Relaxed point defects in CaMgTi2O6 (R3)

Each is one defect in a periodic cell, named by the atoms that it adds and removes. Nearby atoms may have rearranged, and its site needn't be the most stable one. Unless it was free, the lattice is the bulk crystal's, which may come from another functional.

One interstitial Cl atom (Ca8ClMg8O48Ti16, charge -1), loosely relaxed in r2SCAN:
81
Lattice="-5.1827 -8.9766 0 -10.3653 0 0 -5.1827 -2.9922 -9.5198" pbc="T T T"
Ca -15.455 -11.91 -9.479
Ca -5.252 -2.993 -9.452
Ca -18.022 -7.451 -9.389
O -16.579 -10.036 -8.809
O -11.362 -9.941 -8.795
O -14.083 -9.359 -8.761
O -15.883 -7.551 -8.767
O -6.239 -4.874 -8.773
O -8.109 -3.062 -8.787
O -13.466 -2.983 -8.778
O -8.968 -9.176 -8.732
O -13.86 -5.583 -8.742
O -11.467 -4.654 -8.678
O -8.68 -5.524 -8.632
Ti -18.163 -10.404 -7.883
Ti -12.907 -10.495 -7.806
Ti -15.444 -5.973 -7.832
O -11.63 -7.435 -7.698
Ti -10.421 -5.904 -7.686
Ti -15.499 -8.978 -7.329
Ti -10.409 -8.935 -7.268
Ti -7.718 -4.55 -7.295
Ti -12.923 -4.372 -7.317
O -14.583 -10.462 -6.551
O -17.236 -9.023 -6.567
O -9.466 -7.394 -6.562
O -6.931 -2.976 -6.586
O -12.172 -2.791 -6.575
O -9.384 -10.388 -6.522
O -14.672 -7.455 -6.545
O -6.709 -5.95 -6.513
O -14.66 -4.57 -6.541
O -9.454 -4.584 -6.472
O -12.051 -9.388 -6.361
O -11.902 -5.534 -6.316
Mg -12.761 -7.487 -5.787
Mg -10.387 -3.002 -5.566
Mg -5.155 -2.961 -5.6
Mg -7.7 -7.454 -5.548
Ca -18.106 -10.468 -4.773
Ca -15.423 -5.943 -4.668
Ca -7.757 -1.613 -4.657
Ca -10.333 -5.94 -4.61
O -13.218 -6.161 -4.136
O -6.254 -4.064 -4.127
O -3.695 -3.277 -4.059
O -13.907 -8.666 -3.985
O -8.714 -8.611 -3.994
O -11.4 -7.865 -4.046
O -6.234 -7.776 -3.98
O -8.192 -6.091 -4.025
O -11.396 -4.044 -4.031
O -8.986 -3.385 -4.033
O -10.81 -1.574 -3.997
O -5.589 -1.602 -4.004
Ti -12.967 -4.58 -3.163
Ti -15.504 -9.004 -3.089
Ti -10.298 -9.023 -3.09
Ti -7.777 -4.473 -3.141
Ti -12.891 -7.549 -2.655
Ti -5.179 -3.051 -2.663
Ti -7.751 -7.49 -2.589
Ti -10.42 -3.025 -2.566
O -4.384 -4.887 -2.434
O -7.05 -2.983 -1.997
O -11.927 -8.932 -1.783
O -6.793 -8.92 -1.768
O -14.597 -7.715 -1.767
O -9.48 -7.591 -1.791
O -12.199 -5.948 -1.813
O -7.025 -5.93 -1.808
O -9.457 -4.481 -1.819
O -12.173 -3.172 -1.765
O -4.367 -1.492 -1.806
O -9.641 -1.492 -1.746
Mg -5.15 -6.17 -0.99
Mg -10.372 -6.005 -0.81
Mg -7.777 -1.464 -0.796
Mg -2.579 -1.514 -0.78
Cl -5.17 -3.913 -0.342
Ca -7.797 -4.551 -0.01

One interstitial Cl atom (Ca8ClMg8O48Ti16, charge +1), loosely relaxed in r2SCAN:
81
Lattice="-5.1827 -8.9766 0 -10.3653 0 0 -5.1827 -2.9922 -9.5198" pbc="T T T"
Ca -15.678 -11.855 -9.487
Ca -18.045 -7.505 -9.46
Ca -13.002 -7.441 -9.432
Cl -11.336 -10.344 -8.872
O -14.01 -5.442 -8.796
O -11.482 -4.803 -8.752
O -16.58 -9.93 -8.728
O -14.1 -9.301 -8.68
O -8.906 -9.191 -8.656
O -10.882 -7.578 -8.66
O -15.922 -7.473 -8.733
O -8.761 -5.68 -8.668
O -6.373 -4.759 -8.683
O -13.234 -2.975 -8.74
O -8.428 -3.093 -8.609
Ti -18.151 -10.391 -7.779
Ti -10.387 -5.973 -7.821
Ti -15.539 -5.898 -7.785
Ti -13.244 -10.551 -7.602
Ti -15.604 -8.855 -7.318
Ti -12.921 -4.413 -7.288
Ti -10.327 -8.887 -7.178
Ti -7.809 -4.5 -7.225
O -9.372 -10.362 -6.459
O -12.115 -9.106 -6.522
O -17.282 -8.996 -6.5
O -9.604 -7.364 -6.455
O -14.755 -7.346 -6.53
O -12.008 -5.885 -6.516
O -6.787 -5.909 -6.47
O -9.534 -4.612 -6.47
O -14.67 -4.524 -6.519
O -12.182 -2.888 -6.469
O -14.687 -10.378 -6.43
O -7.09 -2.935 -6.417
Mg -12.929 -7.445 -5.563
Mg -7.775 -7.424 -5.522
Mg -10.389 -3.008 -5.489
Mg -5.17 -2.942 -5.514
Ca -15.526 -6.002 -4.689
Ca -10.334 -5.97 -4.655
Ca -7.715 -10.341 -4.623
Ca -7.784 -1.482 -4.575
O -13.948 -8.487 -4.086
O -8.902 -8.469 -4.09
O -6.337 -7.855 -4.023
O -11.518 -7.774 -4.01
O -8.178 -6.064 -3.956
O -13.383 -5.968 -3.976
O -11.33 -4.071 -3.957
O -6.129 -4.096 -3.978
O -8.866 -3.367 -3.996
O -10.735 -1.57 -4
O -5.633 -1.549 -3.967
O -3.668 -3.212 -3.941
Ti -15.444 -8.946 -3.169
Ti -10.373 -8.932 -3.088
Ti -7.707 -4.474 -3.051
Ti -12.926 -4.42 -3.057
Ti -12.912 -7.399 -2.572
Ti -7.797 -7.447 -2.591
Ti -10.322 -3.01 -2.56
Ti -5.152 -2.96 -2.556
O -7.542 -9.418 -2.195
O -9.385 -1.455 -1.922
O -12.007 -8.883 -1.796
O -14.607 -7.528 -1.809
O -9.509 -7.532 -1.763
O -12.136 -5.893 -1.757
O -6.975 -5.904 -1.76
O -9.365 -4.425 -1.74
O -4.144 -4.359 -1.723
O -12.006 -3.089 -1.696
O -6.875 -3.15 -1.743
O -4.572 -1.431 -1.669
O -6.408 -8.652 -1.635
Mg -5.084 -5.89 -0.894
Mg -7.598 -1.534 -0.852
Mg -10.328 -5.939 -0.787
Mg -2.756 -1.605 -0.639
Ca -10.031 -0.421 -0.061

One interstitial Cl atom (Ca8ClMg8O48Ti16, charge +3), loosely relaxed in r2SCAN:
81
Lattice="-5.1827 -8.9766 0 -10.3653 0 0 -5.1827 -2.9922 -9.5198" pbc="T T T"
Ca -15.495 -11.895 -9.497
Ca -15.513 -3.136 -9.442
Ca -17.783 -7.561 -9.157
O -10.81 -7.433 -9.081
O -16.563 -9.981 -8.805
O -14.054 -9.429 -8.817
O -15.656 -7.549 -8.786
O -8.168 -3.135 -8.757
O -11.288 -10.129 -8.715
O -8.914 -9.235 -8.692
O -8.787 -5.647 -8.68
O -13.887 -5.511 -8.74
O -6.302 -4.921 -8.747
O -11.41 -4.742 -8.681
O -13.362 -3.026 -8.746
Ti -12.928 -10.503 -7.864
Ti -18.084 -10.44 -7.853
Ti -15.418 -5.983 -7.781
Ti -10.351 -5.777 -7.556
Ti -10.309 -9.087 -7.26
Ti -15.467 -8.977 -7.317
Ti -7.656 -4.495 -7.333
Ti -12.934 -4.414 -7.321
O -14.559 -10.446 -6.554
O -12.091 -9.07 -6.585
O -17.231 -9.02 -6.59
O -9.649 -7.416 -6.61
O -6.765 -5.988 -6.567
O -6.948 -2.969 -6.555
O -9.378 -10.432 -6.465
O -14.731 -7.424 -6.492
O -11.968 -5.887 -6.481
O -14.648 -4.586 -6.511
O -9.471 -4.562 -6.468
O -12.176 -2.87 -6.52
Mg -7.759 -7.482 -5.573
Mg -5.166 -3.02 -5.587
Mg -12.927 -7.472 -5.519
Mg -10.38 -2.958 -5.527
Ca -7.813 -1.521 -4.771
Ca -5.211 -5.975 -4.692
Ca -2.596 -1.498 -4.68
Ca -10.304 -5.988 -4.591
O -8.797 -8.543 -4.065
O -8.14 -6.053 -4.064
O -6.253 -4.025 -4.099
O -5.681 -1.503 -4.061
O -13.945 -8.619 -3.975
O -11.509 -7.764 -3.993
O -6.294 -7.834 -3.987
O -13.449 -6.079 -3.951
O -11.412 -4.114 -4.04
O -8.96 -3.328 -4.003
O -10.83 -1.602 -3.968
O -3.763 -3.317 -3.888
Ti -15.522 -9.006 -3.08
Ti -10.346 -8.872 -3.082
Ti -12.887 -4.514 -3.102
Ti -7.789 -4.487 -3.135
Ti -5.342 -2.789 -2.775
Ti -7.745 -7.505 -2.611
Ti -12.973 -7.494 -2.545
Ti -10.379 -2.993 -2.547
O -4.681 -4.756 -1.952
O -9.445 -4.494 -1.851
O -11.962 -8.896 -1.76
O -6.799 -8.906 -1.752
O -9.521 -7.57 -1.839
O -7.094 -5.961 -1.766
O -6.962 -3.059 -1.823
O -4.397 -1.388 -1.848
O -14.66 -7.727 -1.719
O -12.247 -5.894 -1.739
O -12.159 -3.166 -1.735
O -9.605 -1.506 -1.738
Mg -10.357 -6.019 -0.863
Mg -5.352 -6.355 -0.836
Mg -7.729 -1.456 -0.793
Mg -2.569 -1.488 -0.825
Cl -4.534 -3.862 -0.59
Ca -7.956 -4.487 -0.037

One interstitial Cl atom (Ca8ClMg8O48Ti16, charge +5), loosely relaxed in r2SCAN:
81
Lattice="-5.1827 -8.9766 0 -10.3653 0 0 -5.1827 -2.9922 -9.5198" pbc="T T T"
Ca -15.548 -11.862 -9.328
Ca -18.04 -7.525 -9.326
Ca -13.047 -7.545 -9.327
O -10.826 -7.459 -8.862
O -8.854 -5.639 -8.864
O -11.423 -4.838 -8.855
O -16.651 -9.991 -8.839
O -14.128 -9.432 -8.837
O -8.957 -9.261 -8.76
O -15.866 -7.524 -8.836
O -13.91 -5.565 -8.765
O -8.22 -3.124 -8.767
O -11.25 -10.315 -8.607
O -6.165 -4.588 -8.599
O -13.709 -3.044 -8.575
Ti -12.992 -10.52 -7.882
Ti -18.158 -10.409 -7.88
Ti -15.484 -5.999 -7.88
Ti -10.364 -5.979 -7.637
Ti -15.55 -8.982 -7.369
Ti -10.382 -8.977 -7.332
Ti -12.955 -4.479 -7.331
Ti -7.765 -4.499 -7.335
Mg -5.169 -2.993 -7.133
O -14.636 -10.466 -6.614
O -12.141 -9.055 -6.624
O -17.292 -9.024 -6.61
O -14.717 -7.452 -6.612
O -6.818 -5.983 -6.624
O -12.144 -2.917 -6.622
O -9.407 -10.331 -6.484
O -9.631 -7.401 -6.522
O -11.961 -5.913 -6.521
O -14.618 -4.65 -6.484
O -9.504 -4.636 -6.521
O -7.071 -2.974 -6.494
Mg -12.902 -7.472 -5.595
Mg -7.809 -7.436 -5.598
Mg -10.388 -3.044 -5.597
Ca -18.011 -10.35 -4.819
Ca -13.127 -10.426 -4.824
Ca -15.502 -6.16 -4.821
Ca -10.364 -5.987 -4.576
Cl -5.185 -2.994 -4.479
O -13.991 -8.474 -4.102
O -6.401 -7.883 -4.103
O -10.704 -1.602 -4.102
O -8.883 -8.64 -3.983
O -11.511 -7.868 -3.957
O -8.163 -6.035 -3.96
O -13.403 -5.946 -3.98
O -11.422 -4.055 -3.962
O -8.809 -3.372 -3.982
O -5.93 -4.165 -3.925
O -3.798 -3.057 -3.923
O -5.826 -1.766 -3.919
Ti -15.547 -8.978 -3.228
Ti -10.33 -8.889 -2.903
Ti -12.893 -4.564 -2.905
Ti -7.869 -4.503 -2.904
Ti -12.978 -7.519 -2.602
Ti -7.739 -7.48 -2.607
Ti -10.388 -2.96 -2.605
O -6.842 -8.988 -1.913
O -14.733 -7.537 -1.908
O -9.532 -1.431 -1.907
O -9.544 -7.577 -1.799
O -12.163 -5.903 -1.796
O -9.398 -4.474 -1.8
O -12.07 -8.895 -1.706
O -6.997 -6.006 -1.712
O -12.034 -3.056 -1.707
O -4.145 -4.372 -1.605
O -6.9 -3.203 -1.602
O -4.51 -1.404 -1.603
Ti -5.186 -2.996 -0.91
Mg -10.369 -5.985 -0.809
Mg -5.152 -6.012 -0.798
Mg -7.818 -1.513 -0.8
Mg -2.586 -1.453 -0.805
Ca -15.558 -8.977 -0.355

One interstitial Cl atom (Ca8ClMg8O48Ti16, atomic moments summing to 0.9 μB), loosely relaxed in r2SCAN:
81
Lattice="-5.1827 -8.9766 0 -10.3653 0 0 -5.1827 -2.9922 -9.5198" pbc="T T T"
Ca -15.453 -11.921 -9.484
Ca -5.223 -3.015 -9.456
Ca -18.028 -7.463 -9.433
O -16.565 -10.05 -8.807
O -11.332 -9.975 -8.776
O -14.081 -9.361 -8.775
O -15.882 -7.553 -8.784
O -6.248 -4.864 -8.765
O -8.11 -3.055 -8.785
O -13.442 -3.01 -8.766
O -8.941 -9.196 -8.718
O -13.87 -5.577 -8.747
O -11.448 -4.672 -8.66
O -8.676 -5.527 -8.637
Ti -18.134 -10.427 -7.885
O -11.544 -7.414 -7.927
Ti -12.903 -10.48 -7.834
Ti -15.451 -5.983 -7.839
Ti -10.366 -5.86 -7.68
Ti -15.501 -8.979 -7.333
Ti -7.695 -4.526 -7.302
Ti -12.926 -4.413 -7.297
Ti -10.355 -8.985 -7.241
O -14.568 -10.441 -6.553
O -17.235 -9.044 -6.564
O -6.937 -2.936 -6.572
O -12.168 -2.837 -6.562
O -9.378 -10.41 -6.51
O -14.698 -7.446 -6.54
O -9.509 -7.409 -6.542
O -6.724 -5.945 -6.518
O -14.663 -4.585 -6.54
O -9.452 -4.575 -6.471
O -12.052 -9.244 -6.398
O -11.938 -5.685 -6.335
Mg -12.863 -7.494 -5.611
Mg -7.714 -7.467 -5.557
Mg -10.369 -2.983 -5.568
Mg -5.15 -2.983 -5.59
Ca -12.915 -1.497 -4.759
Ca -15.465 -5.953 -4.687
Ca -7.752 -1.584 -4.688
Ca -10.328 -5.945 -4.62
O -13.292 -6.13 -4.073
O -6.239 -4.069 -4.124
O -3.702 -3.285 -4.073
O -13.903 -8.641 -3.993
O -8.724 -8.611 -4.002
O -11.419 -7.833 -4.012
O -6.243 -7.794 -3.988
O -8.182 -6.092 -4.042
O -11.393 -4.049 -4.048
O -8.966 -3.368 -4.045
O -10.794 -1.572 -4.005
O -5.593 -1.584 -4.01
Ti -12.958 -4.528 -3.165
Ti -7.772 -4.48 -3.166
Ti -15.497 -9.004 -3.094
Ti -10.308 -8.997 -3.088
Ti -5.2 -3.007 -2.667
Ti -12.896 -7.523 -2.608
Ti -7.745 -7.5 -2.597
Ti -10.4 -3.015 -2.58
O -4.35 -4.772 -2.292
O -7.039 -2.988 -1.989
O -9.467 -4.499 -1.853
O -11.929 -8.925 -1.769
O -6.785 -8.92 -1.771
O -14.602 -7.714 -1.758
O -9.477 -7.603 -1.793
O -12.194 -5.937 -1.799
O -7.018 -5.937 -1.82
O -12.153 -3.149 -1.781
O -9.625 -1.493 -1.753
O -4.382 -1.506 -1.787
Mg -5.175 -6.205 -0.97
Mg -10.383 -6.022 -0.827
Mg -7.768 -1.458 -0.794
Mg -2.566 -1.509 -0.787
Cl -5.227 -3.997 -0.275
Ca -7.902 -4.534 -0.087

One interstitial Cl atom (Ca8ClMg8O48Ti16, charge +2, atomic moments summing to 0.9 μB), loosely relaxed in r2SCAN:
81
Lattice="-5.1827 -8.9766 0 -10.3653 0 0 -5.1827 -2.9922 -9.5198" pbc="T T T"
Ca -15.528 -11.889 -9.48
Ca -15.514 -3.164 -9.469
Ca -17.784 -7.585 -9.094
O -16.577 -9.958 -8.798
O -14.046 -9.427 -8.799
O -15.65 -7.543 -8.787
O -8.834 -5.706 -8.77
O -13.926 -5.481 -8.751
O -6.337 -4.939 -8.759
O -8.208 -3.163 -8.755
O -13.365 -3.012 -8.756
O -11.292 -10.224 -8.696
O -8.936 -9.233 -8.708
O -11.456 -4.771 -8.729
O -11.047 -7.588 -8.611
Ti -12.917 -10.536 -7.871
Ti -18.13 -10.43 -7.846
Ti -15.447 -5.971 -7.78
Ti -10.447 -5.933 -7.701
Ti -15.458 -8.986 -7.317
Ti -7.73 -4.516 -7.325
Ti -12.942 -4.413 -7.326
Ti -10.345 -9.007 -7.249
O -17.231 -9.013 -6.589
O -6.777 -5.995 -6.567
O -14.572 -10.459 -6.549
O -9.358 -10.421 -6.485
O -12.096 -9.11 -6.529
O -14.732 -7.42 -6.488
O -9.592 -7.433 -6.516
O -11.98 -5.875 -6.486
O -14.66 -4.568 -6.511
O -9.487 -4.625 -6.541
O -6.992 -2.999 -6.547
O -12.165 -2.88 -6.538
Mg -10.364 -3.001 -5.57
Mg -5.179 -2.978 -5.604
Mg -12.931 -7.47 -5.505
Mg -7.735 -7.485 -5.543
Ca -7.819 -1.531 -4.755
Ca -10.267 -5.975 -4.673
Ca -5.201 -5.934 -4.668
Ca -2.568 -1.488 -4.705
O -11.397 -4.116 -4.065
O -6.264 -3.988 -4.113
O -5.673 -1.49 -4.051
O -13.922 -8.606 -3.967
O -8.761 -8.552 -4.029
O -6.273 -7.81 -3.977
O -11.485 -7.729 -3.983
O -13.423 -6.067 -3.98
O -8.121 -6.057 -4.03
O -8.953 -3.356 -4.037
O -10.795 -1.583 -3.994
O -3.735 -3.281 -3.895
Ti -15.511 -8.988 -3.082
Ti -10.326 -8.859 -3.079
Ti -12.874 -4.509 -3.12
Ti -7.781 -4.479 -3.12
Ti -5.321 -2.801 -2.759
Ti -7.729 -7.49 -2.573
Ti -10.361 -2.98 -2.576
Ti -12.969 -7.473 -2.537
O -4.668 -4.81 -2.108
O -9.43 -4.475 -1.855
O -11.97 -8.871 -1.753
O -6.795 -8.926 -1.759
O -9.502 -7.55 -1.814
O -12.097 -3.126 -1.784
O -6.958 -3.053 -1.831
O -9.57 -1.49 -1.769
O -4.424 -1.33 -1.842
O -14.665 -7.692 -1.716
O -7.059 -5.951 -1.727
O -12.253 -5.864 -1.734
Mg -10.352 -5.996 -0.858
Cl -4.352 -3.848 -0.761
Mg -7.727 -1.453 -0.802
Mg -2.587 -1.5 -0.833
Mg -5.298 -6.271 -0.729
Ca -7.951 -4.47 -0.017

One interstitial Cl atom (Ca8ClMg8O48Ti16, charge +4, atomic moments summing to 0.9 μB), loosely relaxed in r2SCAN:
81
Lattice="-5.1827 -8.9766 0 -10.3653 0 0 -5.1827 -2.9922 -9.5198" pbc="T T T"
Ca -15.548 -11.876 -9.457
Ca -15.512 -3.182 -9.465
Ca -17.83 -7.643 -9.436
O -8.955 -5.919 -9.086
O -16.6 -9.953 -8.824
O -14.057 -9.455 -8.835
O -15.714 -7.565 -8.836
O -13.963 -5.484 -8.775
O -6.431 -4.97 -8.78
O -13.351 -3.021 -8.77
O -11.287 -10.251 -8.663
O -8.943 -9.188 -8.68
O -11.405 -4.837 -8.711
O -8.245 -3.228 -8.717
O -11.137 -7.619 -8.51
Ti -12.945 -10.534 -7.878
Ti -18.128 -10.397 -7.844
Ti -15.499 -6.028 -7.83
Ti -10.598 -6.015 -7.42
Ti -13.014 -4.372 -7.365
Ti -15.487 -9.005 -7.341
Ti -7.669 -4.461 -7.277
Ti -10.378 -9.055 -7.225
O -14.59 -10.485 -6.589
O -17.227 -9.071 -6.569
O -6.786 -6.007 -6.589
O -9.464 -4.699 -6.593
O -14.69 -4.57 -6.555
O -12.179 -2.889 -6.561
O -9.354 -10.425 -6.479
O -12.132 -9.155 -6.52
O -14.743 -7.438 -6.54
O -9.638 -7.423 -6.468
O -6.966 -2.994 -6.503
O -12.058 -5.86 -6.378
Mg -7.747 -7.508 -5.584
Mg -10.367 -3.033 -5.616
Mg -5.141 -2.995 -5.644
Mg -12.96 -7.491 -5.479
Ca -7.881 -1.528 -4.756
Ca -18.061 -10.431 -4.696
Ca -5.246 -6.01 -4.74
Ca -10.171 -5.953 -4.484
O -11.382 -4.109 -4.115
O -6.144 -4.034 -4.065
O -8.906 -3.429 -4.07
O -5.701 -1.44 -4.108
O -13.906 -8.583 -3.957
O -8.764 -8.525 -4.038
O -6.27 -7.893 -4.007
O -11.481 -7.691 -3.988
O -7.999 -6.065 -4.043
O -10.714 -1.608 -4.019
O -13.525 -6.037 -3.909
O -3.72 -3.265 -3.897
Ti -12.829 -4.489 -3.153
Ti -15.489 -9.004 -3.075
Ti -10.331 -8.805 -3.082
Ti -7.717 -4.498 -3.096
Ti -5.28 -2.722 -2.918
Ti -7.668 -7.492 -2.589
Ti -10.311 -2.988 -2.61
Ti -12.974 -7.469 -2.538
O -9.388 -4.513 -1.896
O -4.33 -1.341 -1.887
O -11.943 -8.878 -1.767
O -6.746 -8.923 -1.759
O -9.467 -7.548 -1.844
O -12.157 -5.871 -1.819
O -12.064 -3.136 -1.824
O -6.91 -3.067 -1.842
O -9.545 -1.503 -1.781
O -14.653 -7.659 -1.704
O -6.965 -5.939 -1.743
O -4.363 -4.449 -1.439
Mg -10.311 -6.021 -0.874
Mg -2.52 -1.481 -0.892
Mg -7.727 -1.454 -0.825
Mg -5.26 -6.237 -0.667
Cl -4.963 -3.321 -0.503
Ca -7.983 -4.484 -0.002

One interstitial Na atom (Ca8Mg8NaO48Ti16, charge +1), loosely relaxed in r2SCAN:
81
Lattice="-5.1827 -8.9766 0 -10.3653 0 0 -5.1827 -2.9922 -9.5198" pbc="T T T"
Ca -7.785 -7.466 -9.266
O -14.026 -5.558 -8.875
O -11.517 -4.842 -8.879
O -13.39 -3.029 -8.874
O -8.266 -3.051 -8.753
O -16.548 -10.065 -8.75
O -11.377 -10.1 -8.745
O -14.089 -9.268 -8.749
O -8.927 -9.319 -8.74
O -10.842 -7.567 -8.747
O -15.98 -7.535 -8.745
O -8.831 -5.56 -8.747
O -6.355 -4.789 -8.749
Ti -12.976 -10.465 -7.855
Ti -18.115 -10.456 -7.837
Ti -10.403 -6.009 -7.84
Ti -15.592 -5.947 -7.839
Ti -12.977 -4.478 -7.666
Ti -10.388 -9.003 -7.314
Ti -15.54 -8.947 -7.317
Ti -7.831 -4.468 -7.318
O -17.304 -9.058 -6.561
O -9.599 -7.415 -6.563
O -12.036 -5.91 -6.61
O -6.847 -5.936 -6.561
O -14.689 -4.579 -6.609
O -12.207 -2.948 -6.607
O -14.6 -10.388 -6.524
O -9.417 -10.428 -6.521
O -12.101 -9.094 -6.518
O -14.785 -7.397 -6.518
O -9.549 -4.581 -6.519
O -7.046 -2.935 -6.524
Mg -12.957 -7.496 -5.572
Mg -7.796 -7.472 -5.565
Mg -10.374 -2.951 -5.577
Mg -5.233 -2.984 -5.575
Na -12.976 -4.48 -5.26
Ca -7.823 -10.392 -4.714
Ca -10.298 -5.979 -4.711
Ca -5.253 -6.049 -4.707
Ca -7.796 -1.49 -4.736
O -13.999 -8.576 -4.009
O -8.841 -8.516 -4.028
O -6.367 -7.865 -4.024
O -11.54 -7.738 -4.02
O -8.167 -6.044 -4.024
O -6.15 -4.091 -4.024
O -8.915 -3.326 -4.008
O -10.861 -1.607 -4.022
O -5.647 -1.543 -4.007
O -13.489 -6.015 -3.877
O -11.39 -4.154 -3.878
O -3.686 -3.268 -3.876
Ti -15.582 -9.017 -3.115
Ti -10.415 -8.923 -3.119
Ti -7.736 -4.474 -3.115
Ti -12.977 -4.479 -2.754
Ti -13.034 -7.465 -2.573
Ti -7.793 -7.473 -2.564
Ti -10.364 -3.041 -2.576
Ti -5.17 -2.938 -2.574
O -12.021 -8.907 -1.822
O -6.854 -8.938 -1.789
O -14.735 -7.59 -1.778
O -9.53 -7.556 -1.787
O -6.997 -5.93 -1.784
O -9.401 -4.449 -1.783
O -6.926 -3.094 -1.823
O -9.619 -1.442 -1.824
O -4.427 -1.401 -1.783
O -12.25 -5.933 -1.658
O -4.234 -4.383 -1.659
O -12.083 -3.122 -1.66
Mg -7.793 -1.487 -0.962
Mg -10.38 -5.966 -0.772
Mg -5.194 -5.984 -0.765
Mg -2.625 -1.488 -0.771
Ca -10.391 -8.963 -0.007
Ca -7.784 -4.471 -0.007
Ca -0.021 -0.008 -0.011

One interstitial Na atom (Ca8Mg8NaO48Ti16, charge -1), loosely relaxed in r2SCAN:
81
Lattice="-5.1827 -8.9766 0 -10.3653 0 0 -5.1827 -2.9922 -9.5198" pbc="T T T"
Ca -15.561 -11.9 -9.472
Ca -12.998 -7.571 -9.461
Ca -18.037 -7.513 -9.474
Ca -15.528 -3.006 -9.5
O -11.375 -10.117 -8.771
O -16.579 -10.036 -8.784
O -14.106 -9.385 -8.777
O -8.913 -9.265 -8.788
O -15.906 -7.561 -8.78
O -13.884 -5.614 -8.787
O -6.266 -4.835 -8.785
O -13.394 -3.052 -8.775
O -8.246 -3.134 -8.774
O -10.87 -7.563 -8.656
O -8.735 -5.671 -8.667
O -11.437 -4.766 -8.655
Ti -12.939 -10.551 -7.851
Ti -18.167 -10.454 -7.87
Ti -15.481 -5.968 -7.874
Ti -10.336 -5.997 -7.513
Ti -15.53 -8.993 -7.331
Ti -10.413 -8.956 -7.337
Ti -7.78 -4.584 -7.335
Ti -12.879 -4.475 -7.334
O -9.385 -10.432 -6.583
O -14.675 -4.615 -6.589
O -6.985 -2.948 -6.581
O -14.603 -10.455 -6.536
O -17.266 -9.062 -6.544
O -12.123 -9.111 -6.529
O -14.725 -7.457 -6.545
O -6.769 -5.977 -6.54
O -12.16 -2.911 -6.54
O -9.585 -7.455 -6.422
O -11.997 -5.92 -6.409
O -9.477 -4.611 -6.395
Mg -5.163 -3.008 -5.716
Mg -12.93 -7.506 -5.517
Mg -7.75 -7.479 -5.517
Mg -10.369 -3 -5.516
Ca -18.126 -10.471 -4.786
Ca -15.513 -6.01 -4.786
Ca -7.764 -1.521 -4.774
Ca -10.351 -5.983 -4.561
O -3.687 -3.355 -4.153
O -6.19 -4.129 -4.103
O -5.606 -1.548 -4.116
O -13.936 -8.625 -3.991
O -8.736 -8.604 -3.982
O -11.484 -7.827 -3.984
O -6.28 -7.794 -3.987
O -13.411 -6.09 -3.97
O -8.191 -6.067 -3.97
O -11.361 -4.082 -3.976
O -8.896 -3.31 -3.987
O -10.828 -1.573 -3.991
Ti -15.525 -8.994 -3.08
Ti -10.319 -9.01 -3.08
Ti -12.972 -4.512 -3.057
Ti -7.761 -4.456 -3.065
Ti -5.14 -3.021 -2.905
Ti -12.927 -7.515 -2.558
Ti -7.745 -7.471 -2.556
Ti -10.388 -3.015 -2.562
O -11.97 -8.963 -1.758
O -6.795 -8.92 -1.758
O -14.658 -7.613 -1.758
O -9.492 -7.584 -1.786
O -12.134 -5.953 -1.795
O -9.409 -4.471 -1.785
O -4.208 -4.446 -1.801
O -6.91 -3.114 -1.832
O -4.388 -1.464 -1.831
O -9.594 -1.448 -1.771
O -6.972 -5.932 -1.747
O -12.115 -3.113 -1.746
Mg -10.347 -6.003 -0.796
Mg -5.151 -6.02 -0.794
Mg -7.788 -1.516 -0.809
Mg -2.565 -1.483 -0.798
Na -5.181 -3.006 -0.492

One interstitial Na atom (Ca8Mg8NaO48Ti16, atomic moments summing to 0.9 μB), loosely relaxed in r2SCAN:
81
Lattice="-5.1827 -8.9766 0 -10.3653 0 0 -5.1827 -2.9922 -9.5198" pbc="T T T"
Ca -15.563 -11.907 -9.463
Ca -12.99 -7.564 -9.462
Ca -18.038 -7.506 -9.464
Ca -15.53 -3.007 -9.495
O -11.374 -10.112 -8.772
O -16.579 -10.035 -8.782
O -14.104 -9.38 -8.779
O -8.91 -9.266 -8.783
O -15.907 -7.562 -8.779
O -13.894 -5.613 -8.784
O -6.272 -4.834 -8.773
O -13.394 -3.054 -8.769
O -8.237 -3.123 -8.781
O -10.864 -7.566 -8.654
O -8.732 -5.664 -8.657
O -11.447 -4.771 -8.654
Ti -18.161 -10.452 -7.87
Ti -12.945 -10.54 -7.868
Ti -15.48 -5.979 -7.871
Ti -10.346 -5.998 -7.521
Ti -15.532 -8.993 -7.324
Ti -10.405 -8.963 -7.332
Ti -7.761 -4.568 -7.334
Ti -12.891 -4.471 -7.332
O -9.388 -10.433 -6.582
O -14.671 -4.612 -6.582
O -6.989 -2.951 -6.583
O -14.596 -10.452 -6.54
O -17.265 -9.071 -6.539
O -12.115 -9.11 -6.535
O -14.734 -7.452 -6.54
O -6.772 -5.97 -6.538
O -12.162 -2.918 -6.537
O -9.594 -7.471 -6.418
O -12.002 -5.914 -6.415
O -9.456 -4.61 -6.413
Mg -5.166 -3.006 -5.716
Mg -12.934 -7.508 -5.524
Mg -7.749 -7.484 -5.524
Mg -10.364 -3.002 -5.525
Ca -15.518 -5.994 -4.778
Ca -12.951 -1.506 -4.776
Ca -7.758 -1.526 -4.775
Ca -10.347 -5.994 -4.562
O -6.215 -4.105 -4.116
O -3.695 -3.372 -4.121
O -5.59 -1.548 -4.116
O -13.933 -8.628 -3.987
O -8.734 -8.6 -3.98
O -11.484 -7.837 -3.977
O -6.277 -7.791 -3.984
O -13.403 -6.095 -3.977
O -8.184 -6.065 -3.975
O -11.373 -4.091 -3.976
O -8.906 -3.308 -3.98
O -10.829 -1.577 -3.987
Ti -15.528 -8.991 -3.091
Ti -10.308 -8.996 -3.076
Ti -12.963 -4.531 -3.074
Ti -7.769 -4.465 -3.073
Ti -5.167 -3.008 -2.894
Ti -12.931 -7.527 -2.553
Ti -7.737 -7.472 -2.553
Ti -10.383 -3.002 -2.553
O -11.972 -8.959 -1.756
O -6.79 -8.917 -1.762
O -14.655 -7.618 -1.761
O -9.492 -7.583 -1.79
O -12.147 -5.951 -1.794
O -6.974 -5.928 -1.755
O -9.409 -4.465 -1.792
O -4.207 -4.448 -1.83
O -12.104 -3.112 -1.755
O -6.899 -3.113 -1.832
O -9.6 -1.459 -1.763
O -4.394 -1.46 -1.833
Mg -10.349 -6 -0.796
Mg -5.148 -6.02 -0.801
Mg -7.787 -1.516 -0.803
Mg -2.564 -1.482 -0.803
Na -5.169 -3.01 -0.49
